Relaxed structures: Fd-3m LiGa(110) on Im-3m Li(110)

2 cells of LiGa(110) on 6 of Li(110), with [001] along [1-1-1]; the film is strained by −2.0% and −2.0% in the plane and +0.8% along its normal. The learned potential PET-MAD placed the film on the substrate, for up to three pairs of terminations. DFT then relaxed up to 6 Å on each side of the interface, with the rest of the substrate held and the rest of the film rigid, and the same atoms of each slab alone.

The interface (24 Ga and 54 Li atoms), relaxed in r2SCAN+rVV10:
78
Lattice="-6.0169 0 0 0 -8.5092 0 0 0 38.4" pbc="T T F"
Li -3.017 -8.492 7.587
Li -0.009 -8.492 7.587
Li -4.02 -5.656 7.587
Li -1.012 -5.656 7.587
Li -5.023 -2.82 7.587
Li -2.014 -2.82 7.587
Li -5.009 -7.088 9.947
Li -2.001 -7.088 9.947
Li -6.012 -4.252 9.947
Li -3.004 -4.252 9.947
Li -4.006 -1.415 9.947
Li -0.998 -1.415 9.947
Li -4.011 -5.673 12.363
Li -1.003 -5.673 12.363
Li -5.014 -2.836 12.363
Li -2.006 -2.836 12.363
Li -3.009 0 12.363
Li 0 0 12.363
Li -4.101 -1.441 14.728
Li -1.994 -7.062 14.787
Li -5.978 -4.279 14.76
Li -2.954 -4.174 14.782
Li -1.08 -1.441 14.796
Li -5.007 -7.107 14.887
Li -3.228 -0.207 17.145
Li -3.594 -5.579 17.189
Li -5.067 -2.84 17.185
Li -0.319 -8.505 17.306
Li -0.676 -5.631 17.338
Li -1.956 -2.883 17.409
Ga -1.957 -0.796 19.537
Li -3.444 -7.162 19.612
Ga -0.521 -7.135 19.634
Li -5.028 -5.013 19.619
Ga -2.011 -4.989 19.581
Ga -0.464 -2.899 19.622
Li -5.006 -0.768 19.607
Li -3.504 -2.88 19.673
Ga -4.996 -7.144 21.848
Ga -3.505 -5.015 21.841
Li -0.515 -5.026 21.808
Li -1.97 -2.89 21.818
Ga -3.497 -0.762 21.83
Li -0.512 -0.752 21.797
Li -1.992 -7.143 21.856
Ga -5.001 -2.889 21.859
Li -5.005 -5.012 24.042
Li -3.492 -2.889 24.048
Li -5.003 -0.765 24.038
Li -3.506 -7.143 24.053
Ga -0.492 -7.144 24.066
Ga -1.981 -5.019 24.06
Ga -0.503 -2.887 24.066
Ga -1.984 -0.758 24.055
Ga -5.003 -7.143 26.271
Li -1.99 -7.143 26.291
Ga -3.495 -5.016 26.272
Li -0.492 -5.015 26.292
Ga -5.003 -2.889 26.271
Li -1.99 -2.888 26.291
Ga -3.495 -0.761 26.272
Li -0.492 -0.761 26.292
Li -3.474 -7.141 28.472
Ga -0.506 -7.143 28.493
Li -5.023 -5.014 28.479
Ga -1.977 -5.016 28.493
Li -3.474 -2.887 28.472
Ga -0.506 -2.888 28.493
Li -5.023 -0.759 28.479
Ga -1.977 -0.761 28.493
Ga -4.936 -7.144 30.639
Ga -3.559 -5.016 30.647
Ga -4.936 -2.89 30.639
Ga -3.559 -0.761 30.647
Li -2.08 -7.141 30.91
Li -0.403 -5.016 30.913
Li -2.08 -2.887 30.91
Li -0.403 -0.761 30.913

The strained slab of Fd-3m LiGa(110) alone (24 Ga and 24 Li atoms), relaxed in r2SCAN+rVV10:
48
Lattice="-6.0169 0 0 0 -8.5092 0 0 0 25.6" pbc="T T F"
Li -3.355 -7.142 6.837
Li -3.354 -2.888 6.832
Li -5.104 -5.015 6.982
Li -5.105 -0.761 6.976
Ga -0.551 -7.143 7.313
Ga -1.925 -5.015 7.33
Ga -0.551 -2.888 7.312
Ga -1.927 -0.761 7.329
Ga -4.961 -7.143 9.425
Ga -4.961 -2.889 9.424
Li -2.042 -7.143 9.46
Ga -3.53 -5.016 9.451
Li -0.447 -5.015 9.492
Li -2.043 -2.888 9.459
Ga -3.53 -0.761 9.45
Li -0.447 -0.761 9.49
Li -3.504 -7.144 11.687
Ga -0.502 -7.144 11.704
Li -4.999 -5.017 11.703
Ga -1.984 -5.017 11.713
Li -3.504 -2.89 11.687
Ga -0.502 -2.89 11.704
Li -5 -0.762 11.703
Ga -1.984 -0.762 11.712
Ga -5.005 -7.146 13.917
Li -1.992 -7.145 13.936
Ga -3.496 -5.019 13.918
Li -0.493 -5.018 13.938
Ga -5.005 -2.891 13.917
Li -1.992 -2.891 13.936
Ga -3.496 -0.764 13.918
Li -0.493 -0.763 13.938
Li -3.475 -7.144 16.118
Ga -0.507 -7.145 16.138
Li -5.024 -5.016 16.125
Ga -1.978 -5.018 16.138
Li -3.475 -2.889 16.118
Ga -0.507 -2.89 16.138
Li -5.024 -0.762 16.125
Ga -1.978 -0.764 16.138
Ga -4.938 -7.147 18.285
Ga -3.56 -5.018 18.293
Ga -4.938 -2.892 18.285
Ga -3.56 -0.764 18.293
Li -2.082 -7.144 18.556
Li -0.404 -5.019 18.559
Li -2.082 -2.889 18.556
Li -0.404 -0.764 18.559
